Relaxed structures: I4/mmm Ba2ZrO4(001) on F-43m InSb(100)

5 cells of Ba2ZrO4(001) on 4 of InSb(100), with [120] along [01-1]; the film is strained by −1.3% and −1.3% in the plane and +1.1% along its normal. The learned potential PET-MAD placed the film on the substrate, for up to three pairs of terminations. DFT then relaxed up to 6 Å on each side of the interface, with the rest of the substrate held and the rest of the film rigid, and the same atoms of each slab alone.

The interface (30 Ba, 28 In, 60 O, 28 Sb and 15 Zr atoms), relaxed in r2SCAN+rVV10:
161
Lattice="0 9.2313 0 -9.2313 0 0 0 0 53.76" pbc="T T F"
In -6.904 2.287 6.587
Sb -4.215 2.307 6.564
Sb -0.364 2.307 6.562
Sb -8.83 6.923 6.564
Sb -4.979 6.922 6.562
In -2.288 6.902 6.587
In -9.229 4.613 8.257
In -4.61 4.614 8.259
In -9.226 9.23 8.259
In -4.613 9.229 8.257
Sb -6.919 0.013 9.916
Sb -6.92 4.602 9.913
Sb -2.303 4.629 9.916
Sb -2.304 9.218 9.913
In -6.923 2.308 11.529
In -2.308 2.308 11.529
In -6.923 6.923 11.529
In -2.308 6.923 11.529
Sb -4.616 2.308 13.161
Sb 0 2.308 13.161
Sb -4.616 6.923 13.161
Sb 0 6.923 13.161
In -4.616 0 14.793
In 0 0 14.793
In -4.616 4.616 14.793
In 0 4.616 14.793
Sb -6.923 0 16.425
Sb -2.308 0 16.425
Sb -6.923 4.616 16.425
Sb -2.308 4.616 16.425
In -6.923 2.308 18.057
In -2.308 2.308 18.057
In -6.923 6.923 18.057
In -2.308 6.923 18.057
Sb -4.616 2.308 19.689
Sb 0 2.308 19.689
Sb -4.616 6.923 19.689
Sb 0 6.923 19.689
In -4.616 0 21.321
In 0 0 21.321
In -4.616 4.616 21.321
In 0 4.616 21.321
Sb -6.933 4.656 22.88
Sb -6.916 9.144 22.876
Sb -2.304 4.687 23.012
Sb -2.312 9.198 23.027
In -7.004 2.275 24.336
In -2.357 2.341 24.601
In -6.884 6.902 24.574
In -2.247 6.935 24.808
Sb -9.178 1.838 26.118
Sb -4.828 2.784 26.103
Sb -4.713 6.796 26.416
Sb -9.009 7.007 26.45
In -5.476 0.245 27.114
In -8.217 4.287 27.119
O -5.9 0.296 29.229
O -7.797 4.176 29.235
Ba -8.814 1.207 29.503
O -2.268 2.192 29.537
Ba -4.903 3.216 29.523
Ba -1.438 5.055 29.505
Ba -6.83 6.831 29.486
Ba -3.056 8.625 29.518
O -3.903 5.868 29.6
O -0.613 7.78 29.599
O -6.863 2.215 31.32
O -7.763 8.664 31.45
Zr -5.937 0.383 31.532
O -4.109 1.296 31.545
O -0.382 3.135 31.503
Zr -7.785 4.052 31.519
O -5.953 4.993 31.477
O -8.714 5.88 31.52
O -5.008 7.782 31.513
Zr -2.243 2.215 31.555
Zr -4.09 5.924 31.612
Zr -0.394 7.738 31.606
O -1.317 0.369 31.682
O -3.164 4.063 31.683
O -2.244 6.831 31.789
O -5.992 0.417 33.608
Ba -8.723 1.283 33.569
Ba -5.001 3.154 33.57
O -7.748 4.006 33.604
Ba -1.313 4.951 33.579
Ba -6.861 6.83 33.565
Ba -3.166 8.709 33.58
O -2.235 2.217 33.748
O -4.224 5.901 33.762
O -0.267 7.765 33.759
O -8.708 1.292 36.214
O -5.015 3.138 36.214
O -1.323 4.984 36.214
O -6.861 6.83 36.214
O -3.169 8.677 36.214
Ba -5.937 0.369 36.336
Ba -2.244 2.216 36.336
Ba -7.783 4.062 36.336
Ba -4.091 5.908 36.336
Ba -0.398 7.754 36.336
O -1.321 0.365 38.349
Zr -8.708 1.292 38.348
O -4.094 1.292 38.346
O -6.86 2.212 38.349
Zr -5.015 3.139 38.348
O -0.401 3.138 38.346
O -3.167 4.058 38.349
O -5.94 4.984 38.346
Zr -1.323 4.985 38.348
O -8.706 5.904 38.349
Zr -6.861 6.831 38.348
O -2.247 6.83 38.346
O -5.013 7.75 38.349
O -7.786 8.677 38.346
Zr -3.169 8.678 38.348
Ba -5.937 0.37 40.359
Ba -2.245 2.216 40.359
Ba -7.783 4.062 40.359
Ba -4.091 5.908 40.359
Ba -0.398 7.755 40.359
O -8.707 1.293 40.482
O -5.015 3.139 40.482
O -1.323 4.985 40.482
O -6.861 6.832 40.482
O -3.169 8.678 40.482
O -5.942 0.373 42.978
O -2.25 2.219 42.978
O -7.789 4.066 42.978
O -4.096 5.912 42.978
O -0.404 7.758 42.978
Ba -8.708 1.293 43.105
Ba -5.016 3.139 43.105
Ba -1.323 4.985 43.105
Ba -6.862 6.832 43.105
Ba -3.17 8.678 43.105
Zr -5.941 0.37 45.138
O -1.334 0.366 45.133
O -4.094 1.289 45.134
O -6.873 2.212 45.133
Zr -2.248 2.216 45.138
O -0.402 3.136 45.134
Zr -7.787 4.063 45.138
O -3.18 4.058 45.133
O -5.941 4.982 45.134
O -8.719 5.905 45.133
Zr -4.095 5.909 45.138
O -2.248 6.828 45.134
O -5.027 7.751 45.133
Zr -0.402 7.755 45.138
O -7.787 8.675 45.134
Ba -8.703 1.295 47.116
Ba -5.011 3.142 47.116
Ba -1.318 4.988 47.116
Ba -6.857 6.834 47.116
Ba -3.164 8.68 47.116
O -5.946 0.368 47.218
O -2.253 2.215 47.218
O -7.792 4.061 47.218
O -4.099 5.907 47.218
O -0.407 7.753 47.218

The strained slab of I4/mmm Ba2ZrO4(001) alone (30 Ba, 60 O and 15 Zr atoms), relaxed in r2SCAN+rVV10:
105
Lattice="0 9.2313 0 -9.2313 0 0 0 0 32" pbc="T T F"
O -5.94 0.366 7.124
O -2.248 2.212 7.124
O -7.787 4.059 7.124
O -4.094 5.905 7.124
O -0.402 7.751 7.124
Ba -8.707 1.295 7.225
Ba -5.014 3.141 7.225
Ba -1.321 4.987 7.225
Ba -6.86 6.834 7.225
Ba -3.168 8.68 7.225
Zr -5.939 0.369 9.205
O -1.325 0.367 9.208
O -4.092 1.289 9.207
O -6.864 2.213 9.208
Zr -2.246 2.215 9.205
O -0.399 3.135 9.207
Zr -7.785 4.061 9.205
O -3.171 4.059 9.208
O -5.938 4.981 9.207
O -8.71 5.906 9.208
Zr -4.092 5.908 9.205
O -2.246 6.828 9.207
O -5.017 7.752 9.208
Zr -0.4 7.754 9.205
O -7.785 8.674 9.207
Ba -8.707 1.292 11.242
Ba -5.014 3.138 11.242
Ba -1.322 4.985 11.242
Ba -6.86 6.831 11.242
Ba -3.168 8.677 11.242
O -5.94 0.368 11.358
O -2.247 2.214 11.358
O -7.786 4.061 11.358
O -4.094 5.907 11.358
O -0.401 7.753 11.358
O -8.707 1.291 13.867
O -5.015 3.137 13.867
O -1.322 4.984 13.867
O -6.861 6.83 13.867
O -3.169 8.676 13.867
Ba -5.937 0.369 13.989
Ba -2.244 2.215 13.989
Ba -7.783 4.061 13.989
Ba -4.09 5.908 13.989
Ba -0.398 7.754 13.989
O -1.321 0.365 16.002
Zr -8.707 1.292 16
O -4.093 1.291 15.999
O -6.859 2.211 16.002
Zr -5.015 3.138 16
O -0.401 3.138 15.999
O -3.167 4.057 16.002
O -5.94 4.984 15.999
Zr -1.322 4.984 16
O -8.706 5.904 16.002
Zr -6.861 6.831 16
O -2.247 6.83 15.999
O -5.013 7.75 16.002
O -7.786 8.676 15.999
Zr -3.168 8.677 16
Ba -5.937 0.369 18.012
Ba -2.244 2.215 18.012
Ba -7.783 4.062 18.012
Ba -4.09 5.908 18.012
Ba -0.398 7.754 18.012
O -8.707 1.292 18.135
O -5.015 3.139 18.135
O -1.322 4.985 18.135
O -6.861 6.831 18.135
O -3.168 8.677 18.135
O -5.942 0.373 20.631
O -2.25 2.219 20.631
O -7.788 4.065 20.631
O -4.096 5.911 20.631
O -0.403 7.758 20.631
Ba -8.708 1.292 20.758
Ba -5.016 3.139 20.758
Ba -1.323 4.985 20.758
Ba -6.862 6.831 20.758
Ba -3.169 8.677 20.758
Zr -5.941 0.37 22.791
O -1.334 0.365 22.786
O -4.094 1.289 22.787
O -6.872 2.212 22.786
Zr -2.248 2.216 22.791
O -0.402 3.135 22.787
Zr -7.787 4.062 22.791
O -3.18 4.058 22.786
O -5.94 4.981 22.787
O -8.719 5.904 22.786
Zr -4.094 5.909 22.791
O -2.248 6.828 22.787
O -5.026 7.75 22.786
Zr -0.402 7.755 22.791
O -7.787 8.674 22.787
Ba -8.703 1.295 24.769
Ba -5.01 3.141 24.769
Ba -1.318 4.987 24.769
Ba -6.856 6.833 24.769
Ba -3.164 8.68 24.769
O -5.945 0.368 24.871
O -2.253 2.214 24.871
O -7.792 4.061 24.871
O -4.099 5.907 24.871
O -0.406 7.753 24.871

The interface (30 Ba, 28 In, 60 O, 28 Sb and 15 Zr atoms), relaxed in r2SCAN+rVV10:
161
Lattice="0 9.2313 0 -9.2313 0 0 0 0 57.6" pbc="T T F"
Sb -9.226 2.305 6.859
Sb -4.61 6.92 6.859
In -9.227 0.554 8.966
In -9.225 4.045 8.971
In -4.611 5.17 8.966
In -4.609 8.661 8.971
Sb -6.917 0.003 10.495
Sb -2.305 0.004 10.497
Sb -6.92 4.62 10.497
Sb -2.301 4.619 10.495
In -6.903 2.314 12.156
In -2.329 2.313 12.154
In -6.944 6.929 12.154
In -2.288 6.929 12.156
Sb -4.616 2.308 13.777
Sb 0 2.308 13.777
Sb -4.616 6.923 13.777
Sb 0 6.923 13.777
In -4.616 0 15.409
In 0 0 15.409
In -4.616 4.616 15.409
In 0 4.616 15.409
Sb -6.923 0 17.041
Sb -2.308 0 17.041
Sb -6.923 4.616 17.041
Sb -2.308 4.616 17.041
In -6.923 2.308 18.673
In -2.308 2.308 18.673
In -6.923 6.923 18.673
In -2.308 6.923 18.673
Sb -4.616 2.308 20.305
Sb 0 2.308 20.305
Sb -4.616 6.923 20.305
Sb 0 6.923 20.305
In -4.616 0 21.937
In 0 0 21.937
In -4.616 4.616 21.937
In 0 4.616 21.937
Sb -6.923 0 23.569
Sb -2.308 0 23.569
Sb -6.923 4.616 23.569
Sb -2.308 4.616 23.569
In -6.984 2.33 25.163
In -2.255 2.286 25.161
In -6.941 6.885 25.243
In -2.258 6.959 25.24
Sb -4.623 2.299 26.665
Sb -0.011 2.326 26.845
Sb -4.601 6.907 26.908
Sb -9.222 6.888 26.982
In -1.147 4.567 28.136
In -8.28 0.039 28.168
In -5.361 0.059 28.174
In -4.093 4.515 28.29
Sb -6.74 1.279 30.321
Sb -2.642 3.25 30.337
Ba -3.793 0.318 32.439
O -6.535 1.38 32.427
O -3.046 3.122 32.403
Ba -5.715 4.199 32.434
Ba -0.118 2.235 32.518
O -8.349 5.132 32.484
Ba -1.958 6.033 32.468
O -4.766 6.864 32.49
Ba -7.537 7.718 32.464
O -1.136 8.63 32.483
O -1.082 4.097 34.419
O -8.431 0.407 34.462
O -1.97 1.354 34.493
O -7.544 3.156 34.509
Zr -8.456 5.02 34.523
O -3.823 5.021 34.534
Zr -4.757 6.869 34.535
O -5.689 8.719 34.535
Zr -1.057 8.72 34.529
Zr -6.586 1.329 34.606
O -4.756 2.252 34.558
Zr -2.925 3.179 34.593
O -6.598 5.933 34.622
O -0.147 6.868 34.608
O -2.917 7.81 34.602
Ba -3.81 0.367 36.56
Ba -0.143 2.256 36.561
Ba -5.703 4.14 36.559
Ba -1.982 5.967 36.555
Ba -7.534 7.768 36.556
O -6.626 1.328 36.672
O -2.878 3.183 36.66
O -8.479 4.969 36.694
O -4.753 6.871 36.713
O -1.055 8.77 36.695
O -3.838 0.405 39.198
O -0.146 2.251 39.198
O -5.685 4.098 39.198
O -1.992 5.944 39.198
O -7.531 7.79 39.198
Ba -6.606 1.329 39.319
Ba -2.914 3.175 39.319
Ba -8.453 5.022 39.319
Ba -4.76 6.868 39.319
Ba -1.068 8.714 39.319
O -8.456 0.405 41.329
Zr -3.838 0.406 41.331
O -1.99 1.325 41.333
O -4.763 2.252 41.329
Zr -0.146 2.252 41.331
O -7.529 3.171 41.333
Zr -5.685 4.098 41.331
O -1.071 4.098 41.329
O -3.837 5.018 41.333
O -6.609 5.944 41.329
Zr -1.992 5.945 41.331
O -0.144 6.864 41.333
Zr -7.531 7.791 41.331
O -2.917 7.79 41.329
O -5.683 8.71 41.333
Ba -6.607 1.329 43.342
Ba -2.914 3.176 43.342
Ba -8.453 5.022 43.342
Ba -4.76 6.868 43.342
Ba -1.068 8.714 43.342
O -3.838 0.406 43.465
O -0.146 2.253 43.465
O -5.685 4.099 43.465
O -1.992 5.945 43.465
O -7.531 7.791 43.465
O -6.612 1.333 45.961
O -2.92 3.179 45.961
O -8.458 5.025 45.961
O -4.766 6.872 45.961
O -1.073 8.718 45.961
Ba -3.839 0.406 46.088
Ba -0.147 2.253 46.088
Ba -5.685 4.099 46.088
Ba -1.993 5.945 46.088
Ba -7.532 7.791 46.088
O -8.457 0.403 48.117
Zr -6.611 1.33 48.121
O -2.004 1.326 48.117
O -4.764 2.249 48.117
O -7.542 3.172 48.117
Zr -2.918 3.176 48.121
O -1.071 4.096 48.117
Zr -8.457 5.022 48.121
O -3.85 5.018 48.117
O -6.61 5.942 48.117
Zr -4.764 6.869 48.121
O -0.157 6.864 48.117
O -2.918 7.788 48.117
O -5.696 8.711 48.117
Zr -1.072 8.715 48.121
Ba -3.834 0.409 50.1
Ba -0.141 2.255 50.1
Ba -5.68 4.101 50.1
Ba -1.988 5.948 50.1
Ba -7.526 7.794 50.1
O -6.615 1.328 50.201
O -2.923 3.175 50.201
O -8.461 5.021 50.201
O -4.769 6.867 50.201
O -1.076 8.713 50.201
